Relaxed crystal structures

Cu3Be (Fm-3m), relaxed in r2SCAN:
{"group": "Fm-3m", "cell": {"a": 5.548}, "sites": [["Be", "4a", 0, 0, 0], ["Cu", "4b", 0.5, 0.5, 0.5], ["Cu", "8c", 0.25, 0.25, 0.25]]}

HfCu23Al8 (Fm-3m), relaxed in r2SCAN:
{"group": "Fm-3m", "cell": {"a": 11.701}, "sites": [["Hf", "4a", 0, 0, 0], ["Cu", "4b", 0.5, 0.5, 0.5], ["Cu", "24d", 0, 0.25, 0.25], ["Al", "8c", 0.25, 0.25, 0.25], ["Al", "24e", 0.254, 0, 0], ["Cu", "32f", 0.1292, 0.1292, 0.1292], ["Cu", "32f", 0.3747, 0.3747, 0.3747]]}

MgCu23Al8 (Fm-3m), relaxed in r2SCAN:
{"group": "Fm-3m", "cell": {"a": 11.629}, "sites": [["Mg", "4a", 0, 0, 0], ["Cu", "4b", 0.5, 0.5, 0.5], ["Cu", "24d", 0, 0.25, 0.25], ["Al", "8c", 0.25, 0.25, 0.25], ["Al", "24e", 0.2528, 0, 0], ["Cu", "32f", 0.1273, 0.1273, 0.1273], ["Cu", "32f", 0.3746, 0.3746, 0.3746]]}

Pd13Cu19 (Fm-3m), relaxed in r2SCAN:
{"group": "Fm-3m", "cell": {"a": 11.831}, "sites": [["Cu", "4a", 0, 0, 0], ["Pd", "4b", 0.5, 0.5, 0.5], ["Pd", "24d", 0, 0.25, 0.25], ["Cu", "8c", 0.25, 0.25, 0.25], ["Pd", "24e", 0.249, 0, 0], ["Cu", "32f", 0.1251, 0.1251, 0.1251], ["Cu", "32f", 0.3729, 0.3729, 0.3729]]}

NiPd13Cu18 (Fm-3m), relaxed in r2SCAN:
{"group": "Fm-3m", "cell": {"a": 11.823}, "sites": [["Ni", "4a", 0, 0, 0], ["Pd", "4b", 0.5, 0.5, 0.5], ["Pd", "24d", 0, 0.25, 0.25], ["Cu", "8c", 0.25, 0.25, 0.25], ["Pd", "24e", 0.2497, 0, 0], ["Cu", "32f", 0.1239, 0.1239, 0.1239], ["Cu", "32f", 0.3729, 0.3729, 0.3729]]}

Pd9Pt6Cu17 (Fm-3m), relaxed in r2SCAN:
{"group": "Fm-3m", "cell": {"a": 11.91}, "sites": [["Cu", "4a", 0, 0, 0], ["Pd", "4b", 0.5, 0.5, 0.5], ["Pd", "24d", 0, 0.25, 0.25], ["Pd", "8c", 0.25, 0.25, 0.25], ["Pt", "24e", 0.2495, 0, 0], ["Cu", "32f", 0.1226, 0.1226, 0.1226], ["Cu", "32f", 0.375, 0.375, 0.375]]}

Pd7Pt6Cu19 (Fm-3m), relaxed in r2SCAN:
{"group": "Fm-3m", "cell": {"a": 11.852}, "sites": [["Cu", "4a", 0, 0, 0], ["Pd", "4b", 0.5, 0.5, 0.5], ["Pd", "24d", 0, 0.25, 0.25], ["Cu", "8c", 0.25, 0.25, 0.25], ["Pt", "24e", 0.249, 0, 0], ["Cu", "32f", 0.1249, 0.1249, 0.1249], ["Cu", "32f", 0.373, 0.373, 0.373]]}

Cu23BeAl8 (Fm-3m), relaxed in r2SCAN:
{"group": "Fm-3m", "cell": {"a": 11.534}, "sites": [["Be", "4a", 0, 0, 0], ["Cu", "4b", 0.5, 0.5, 0.5], ["Cu", "24d", 0, 0.25, 0.25], ["Al", "8c", 0.25, 0.25, 0.25], ["Al", "24e", 0.2519, 0, 0], ["Cu", "32f", 0.1213, 0.1213, 0.1213], ["Cu", "32f", 0.3746, 0.3746, 0.3746]]}

Cu25Al7 (Fm-3m), relaxed in r2SCAN:
{"group": "Fm-3m", "cell": {"a": 11.54}, "sites": [["Cu", "4a", 0, 0, 0], ["Al", "4b", 0.5, 0.5, 0.5], ["Al", "24d", 0, 0.25, 0.25], ["Cu", "8c", 0.25, 0.25, 0.25], ["Cu", "24e", 0.2511, 0, 0], ["Cu", "32f", 0.1237, 0.1237, 0.1237], ["Cu", "32f", 0.3748, 0.3748, 0.3748]]}

Pt13Cu19 (Fm-3m), relaxed in r2SCAN:
{"group": "Fm-3m", "cell": {"a": 11.877}, "sites": [["Cu", "4a", 0, 0, 0], ["Pt", "4b", 0.5, 0.5, 0.5], ["Pt", "24d", 0, 0.25, 0.25], ["Cu", "8c", 0.25, 0.25, 0.25], ["Pt", "24e", 0.2489, 0, 0], ["Cu", "32f", 0.1249, 0.1249, 0.1249], ["Cu", "32f", 0.373, 0.373, 0.373]]}

Pd7Pt6Cu19 (R-3m), relaxed in r2SCAN:
{"group": "R-3m", "cell": {"a": 10.723, "c": 12.673}, "sites": [["Pd", "3a", 0, 0, 0], ["Cu", "9e", 0.5, 0, 0], ["Pd", "18f", 0.2527, 0, 0], ["Pt", "18h", 0.2501, 0.7499, -0.0005], ["Cu", "3b", 0, 0, 0.5], ["Cu", "9d", 0.5, 0, 0.5], ["Cu", "18g", 0.249, 0, 0.5], ["Cu", "18h", 0.248, 0.752, 0.4992]]}

Pd7Pt6Cu19 (P4/mmm), relaxed in r2SCAN:
{"group": "P4/mmm", "cell": {"a": 7.733, "c": 6.975}, "sites": [["Cu", "1a", 0, 0, 0], ["Cu", "2f", 0, 0.5, 0], ["Pd", "1c", 0.5, 0.5, 0], ["Pt", "4j", 0.2457, 0.2457, 0], ["Pd", "1b", 0, 0, 0.5], ["Pd", "1d", 0.5, 0.5, 0.5], ["Pt", "2e", 0, 0.5, 0.5], ["Pd", "4k", 0.2503, 0.2503, 0.5], ["Cu", "8s", 0.2508, 0, 0.2463], ["Cu", "8t", 0.2452, 0.5, 0.245]]}
